Relaxed structures: amorphous Co81B14W5

A learned potential made each cell by melting and quenching, and DFT then relaxed it at 0 K.

A cell of the glass, with its volume free (B14Co80W5), relaxed in r2SCAN:
99
Lattice="10.0841 0 0 0 10.0841 0 0 0 10.0841" pbc="T T T"
Co 1.462 0.664 0.089
B 7.514 5.117 0.083
Co 9.99 2.724 0.234
Co 0.637 7.014 0.193
Co 5.584 3.916 0.345
Co 5.111 8.475 0.706
B 0.687 8.999 0.668
Co 8.686 8.529 0.833
Co 3.084 4.441 0.926
Co 3.857 2.264 1.033
B 8.697 4.124 1.102
Co 2.677 8.67 1.151
Co 0.6 4.763 1.412
Co 8.812 6.233 1.45
Co 6.98 9.961 1.432
Co 7.561 2.442 1.666
Co 1.693 2.511 1.704
Co 4.758 6.038 1.673
Co 9.931 0.525 1.809
Co 4.51 0.249 1.938
B 5.576 2.296 2.126
Co 6.909 4.845 2.066
Co 2.279 6.502 2.145
Co 6.756 7.35 2.092
B 9.694 2.718 2.174
Co 0.31 8.203 2.5
Co 2.222 0.325 2.705
Co 4.578 4.067 2.856
Co 4.171 7.89 2.908
B 5.854 9.039 2.86
Co 2.051 4.364 3.154
Co 8.847 4.12 3.29
Co 8.154 8.993 3.276
Co 8.584 1.405 3.392
Co 6.315 0.845 3.469
Co 0.371 6.029 3.519
W 3.952 1.95 3.83
Co 0.812 2.298 3.863
Co 6.65 3.094 3.947
Co 8.189 6.559 3.872
Co 2.095 8.245 4.013
Co 6.058 5.574 4.086
Co 0.208 10.035 4.15
Co 3.737 5.824 4.27
Co 4.409 9.676 4.408
Co 6.115 7.846 4.488
Co 2.618 3.577 5.14
Co 9.869 7.925 5.132
Co 2.144 0.762 5.219
Co 0.247 4.229 5.214
B 7.904 8.411 5.199
Co 7.742 0.265 5.296
Co 8.955 2.287 5.388
Co 7.79 4.573 5.545
Co 1.682 6.23 5.471
Co 5.072 3.854 5.576
B 9.544 6.017 5.622
Co 3.802 7.751 5.62
Co 5.605 1.355 5.759
B 7.042 2.751 6.052
B 3.439 5.014 6.313
Co 10.022 0.19 6.417
Co 7.772 6.816 6.358
Co 1.679 8.573 6.487
Co 0.978 2.4 6.571
W 5.355 6.167 6.64
Co 6.113 8.989 6.553
Co 3.765 9.896 6.635
W 3.582 2.327 7.036
Co 1.677 4.517 7.201
B 8.972 5.402 7.221
Co 8.455 8.817 7.186
Co 8.783 3.402 7.413
W 7.609 1.072 7.627
Co 2.809 6.619 7.61
Co 0.325 6.84 7.605
Co 1.889 0.515 7.803
Co 5.992 3.067 7.806
B 6.693 7.444 7.978
Co 5.243 0.691 8.088
Co 7.143 5.171 8.141
W 4.552 8.209 8.35
Co 9.974 1.513 8.407
Co 4.083 4.627 8.45
B 0.466 3.495 8.469
Co 2.027 8.512 8.922
Co 9.862 9.224 8.891
Co 8.42 7.111 9.046
B 4.403 2.574 9.146
Co 2.265 2.753 9.155
Co 6.914 9.132 9.173
Co 9.407 4.979 9.266
Co 1.708 5.171 9.335
Co 7.763 3.105 9.476
Co 3.692 0.277 9.704
Co 5.934 6.473 9.723
Co 8.465 0.811 10.024
Co 3.351 6.691 10.006
Co 6.007 1.474 10.076

A cell of the glass, with its volume free (B14Co82W5), relaxed in r2SCAN:
101
Lattice="10.1518 0 0 0 10.1518 0 0 0 10.1518" pbc="T T T"
B 2.578 0.049 0.103
Co 10.066 7.976 0.386
Co 9.013 2.933 0.453
Co 9.157 0.42 0.769
Co 5.727 6.022 0.797
Co 6.717 9.61 0.859
Co 5.247 2.093 1.001
Co 6.831 3.928 1.196
Co 0.719 4.313 1.203
Co 1.337 1.228 1.333
Co 2.837 3.314 1.387
B 8.45 8.425 1.361
W 8.694 5.791 1.542
Co 3.231 6.478 1.497
Co 4.704 8.342 1.491
Co 2.181 8.654 1.464
Co 3.654 0.49 1.885
Co 7.412 1.602 1.854
Co 4.623 4.461 2.175
Co 0.826 6.66 2.248
Co 6.874 7.561 2.261
Co 0.213 9.292 2.327
Co 8.659 3.55 2.849
B 5.271 1.285 2.966
Co 9.726 1.393 2.981
Co 8.071 9.673 2.951
Co 1.203 2.976 3.133
B 0.124 4.903 3.145
Co 2.478 4.966 3.149
Co 6.739 5.321 3.247
Co 6.07 3.017 3.294
Co 4.832 6.633 3.342
Co 5.795 9.524 3.317
Co 1.877 0.295 3.516
B 2.361 7.018 3.452
Co 9.204 7.676 3.481
Co 3.517 2.47 3.607
Co 3.496 8.617 3.656
B 4.023 0.442 3.868
Co 7.793 1.541 4.262
Co 8.723 5.548 4.418
Co 7.088 7.378 4.595
Co 9.812 9.86 4.638
Co 4.561 4.355 4.658
Co 0.862 6.126 4.675
Co 1.436 8.381 4.92
Co 9.843 3.459 4.956
Co 5.397 1.236 5.117
Co 1.376 1.785 5.182
Co 3.316 6.424 5.196
W 7.294 3.75 5.324
Co 2.068 4.265 5.335
Co 7.543 9.658 5.372
Co 5.233 8.667 5.455
Co 3.166 0.085 5.597
Co 5.677 5.967 5.899
Co 9.204 7.416 5.854
B 3.326 8.284 5.884
Co 3.397 2.521 6.08
B 5.335 3.058 6.107
B 1.126 0.066 6.184
Co 9.352 1.453 6.169
Co 9.987 5.144 6.58
B 6.062 10.124 6.735
Co 7.109 1.715 6.822
Co 7.808 5.682 6.899
Co 9.745 9.241 7.135
Co 1.081 3.159 7.208
Co 3.894 4.628 7.24
Co 4.191 7.183 7.331
W 6.905 7.987 7.331
Co 2.02 8.774 7.285
B 7.899 10.061 7.314
W 1.778 6.218 7.489
Co 8.72 3.387 7.65
Co 4.371 9.499 7.634
B 0.502 0.991 7.679
Co 2.443 0.961 7.736
Co 6.331 3.91 7.676
W 4.897 1.814 7.989
B 2.924 2.905 8.08
Co 9.328 6.83 8.378
Co 5.907 5.947 8.51
Co 8.893 1.191 8.593
B 0.809 7.973 8.649
Co 6.558 0.133 8.784
Co 10.141 4.611 9.039
Co 8.562 9.084 9.178
Co 2.341 4.276 9.345
Co 0.853 9.904 9.322
Co 0.817 2.297 9.406
Co 7.807 4.878 9.383
Co 3.768 6.097 9.419
Co 5.381 8.034 9.412
Co 2.917 8.302 9.394
Co 6.987 2.435 9.456
Co 4.774 3.925 9.689
Co 3.183 1.899 9.863
Co 4.56 10.127 9.935
Co 7.55 7.256 9.989
Co 1.354 6.323 10.057

A cell of the glass, with its volume free (B14Co80W5), relaxed in r2SCAN:
99
Lattice="10.0821 0 0 0 10.0821 0 0 0 10.0821" pbc="T T T"
Co 2.262 4.098 0.049
Co 8.081 2.082 0.095
Co 4.875 9.935 0.09
Co 7.789 6.491 0.293
Co 7.072 4.17 0.474
Co 4.516 4.715 0.452
Co 9.149 0.138 0.647
B 6.792 0.603 0.74
Co 2.582 6.575 0.651
Co 6.942 8.674 0.749
B 0.936 0.975 0.83
Co 1.045 8.671 0.887
Co 0.125 6.565 0.955
Co 2.703 0.205 1.108
Co 9.513 4.289 1.121
B 3.328 8.424 1.12
B 8.783 8.087 1.348
Co 4.148 1.838 1.747
Co 1.805 2.506 1.903
B 3.373 3.821 1.855
Co 6.182 5.978 1.878
Co 9.576 2.097 1.99
Co 6.959 1.963 2.231
Co 1.72 4.999 2.172
Co 5.404 3.712 2.347
Co 4.799 7.892 2.333
Co 5.748 10.078 2.382
Co 8.474 6.162 2.675
Co 0.887 0.142 2.798
Co 3.977 5.684 2.804
Co 2.193 7.663 2.811
Co 8.416 10.004 2.78
Co 7.648 4.111 3.034
Co 9.863 8.136 3.049
B 0.494 6.229 3.114
Co 7.12 8.097 3.137
Co 3.442 9.816 3.293
Co 10.077 4.067 3.496
Co 4.884 1.657 3.949
Co 3.011 3.529 3.859
Co 8.659 1.935 4.011
B 5.285 9.038 4.031
Co 1.216 1.923 4.241
B 6.733 2.535 4.237
Co 6.121 6.183 4.278
Co 2.106 5.773 4.439
Co 6.887 0.291 4.614
Co 5.263 3.976 4.606
Co 3.814 7.723 4.657
B 4.218 5.749 4.851
Co 9.663 6.001 4.928
Co 9.783 0.059 5.041
Co 1.126 7.885 5.013
Co 8.568 8.101 4.976
Co 2.153 9.937 5.202
W 8.086 3.952 5.532
B 9.772 2.326 5.599
Co 1.051 3.884 5.675
Co 6.279 8.318 5.664
Co 4.546 10.03 5.681
Co 5.906 2.164 6.11
W 3.322 2.251 6.09
Co 3.381 4.692 6.212
Co 7.479 6.337 6.151
Co 8.098 1.438 6.409
B 6.369 0.127 6.731
Co 5.938 4.549 6.7
Co 1.407 6.113 6.699
Co 4.996 6.667 6.721
B 9.699 5.057 6.752
Co 2.957 7.937 6.829
Co 1.037 1.459 6.873
Co 8.216 9.226 6.957
Co 0.627 9.034 7.077
Co 9.407 7.076 7.176
Co 2.911 0.103 7.451
Co 9.547 3.181 7.512
Co 1.924 3.6 7.826
Co 5.05 8.863 7.866
Co 4.992 1.154 7.998
Co 7.038 2.927 8.152
Co 4.386 3.495 8.231
Co 8.115 5.173 8.158
Co 7.039 7.516 8.234
Co 9.176 0.901 8.333
W 3.22 5.832 8.467
Co 5.927 5.382 8.811
Co 1.123 7.415 8.836
Co 7.017 0.105 8.858
Co 0.411 5.021 8.87
Co 1.071 0.035 9.092
B 9.307 6.539 9.13
Co 3.011 8.661 9.226
W 2.917 1.752 9.319
B 8.815 3.725 9.315
Co 9.032 8.487 9.26
Co 0.448 2.54 9.68
W 5.015 7.288 9.925
Co 5.652 2.259 10.06

A cell of the glass, with its volume free (B14Co82W5), relaxed in r2SCAN:
101
Lattice="10.1556 0 0 0 10.1556 0 0 0 10.1556" pbc="T T T"
Co 4.22 1.746 0.098
Co 7.969 3.304 0.314
Co 2.801 9.982 0.447
Co 0.204 2.398 0.546
B 3.417 4.02 0.457
Co 5.56 3.428 0.794
Co 4.693 5.685 0.756
Co 0.432 6.544 0.798
Co 3.911 7.902 0.786
Co 6.559 1.292 0.952
Co 1.505 4.359 1.035
Co 7.001 5.323 1.187
Co 9.81 8.874 1.223
Co 7.316 9.15 1.158
B 0.998 0.522 1.365
Co 8.804 0.876 1.455
Co 2.464 2.236 1.508
Co 8.358 7.09 1.579
Co 9.33 4.725 1.676
Co 4.897 9.891 1.716
Co 2.565 6.335 1.788
Co 5.973 7.481 2.09
B 9.023 2.78 2.18
Co 1.669 8.503 2.214
Co 3.629 4.118 2.391
B 5.573 4.585 2.447
Co 4.941 1.938 2.671
Co 7.1 3.174 2.727
Co 2.72 0.33 2.855
W 0.636 1.903 3.233
Co 9.951 6.628 3.225
Co 3.963 8.329 3.229
Co 6.752 10.124 3.237
Co 1.423 4.531 3.301
Co 4.477 6.027 3.397
Co 9.782 9.587 3.395
Co 7.032 5.605 3.491
Co 8.454 1.563 3.94
Co 9.323 4.012 3.928
Co 7.857 7.968 3.865
Co 2.995 2.561 3.97
Co 2.053 6.852 3.96
B 5.835 7.287 4.108
Co 5.238 3.84 4.318
Co 4.409 0.294 4.428
Co 2.163 9.121 4.743
Co 6.289 1.689 4.793
Co 3.137 4.767 5.013
Co 8.487 6.028 5.218
B 4.42 2.283 5.339
Co 7.444 3.766 5.263
Co 0.524 5.463 5.285
Co 5.928 8.866 5.257
Co 8.071 9.838 5.347
Co 0.18 0.637 5.422
B 9.432 2.478 5.443
Co 1.152 3.163 5.399
Co 3.927 7.351 5.424
W 0.012 8.08 5.548
Co 5.842 5.852 5.624
Co 2.558 1.053 5.735
B 2.213 6.335 5.874
Co 3.891 9.306 6.618
Co 7.837 1.742 6.655
Co 7.824 7.811 6.736
Co 3.227 3.062 6.831
Co 9.324 3.911 6.819
Co 5.031 1.163 6.855
Co 5.697 3.581 6.86
Co 3.867 5.674 7.18
Co 1.494 9.573 7.197
Co 1.608 4.769 7.274
Co 7.445 5.473 7.269
Co 9.673 6.29 7.343
Co 5.481 7.505 7.351
Co 6.605 9.765 7.389
Co 9.201 9.88 7.448
Co 1.945 7.248 7.488
W 0.794 1.914 7.563
B 0.182 8.186 7.87
B 7.768 3.558 8.134
Co 3.018 0.796 8.337
B 4.358 2.281 8.312
Co 3.644 8.356 8.692
Co 8.864 1.973 8.806
Co 6.353 2.146 8.824
Co 4.333 4.174 8.868
B 0.579 6.597 8.924
B 4.555 6.396 8.998
W 0.015 4.33 9.134
Co 6.416 4.83 9.121
Co 2.262 3.15 9.17
Co 7.779 0.017 9.333
Co 8.963 8.081 9.302
Co 5.275 9.923 9.441
Co 0.242 0.101 9.515
Co 2.544 5.833 9.455
Co 8.458 5.881 9.614
W 6.373 7.486 9.667
Co 1.495 8.242 9.74
B 1.764 1.367 9.862
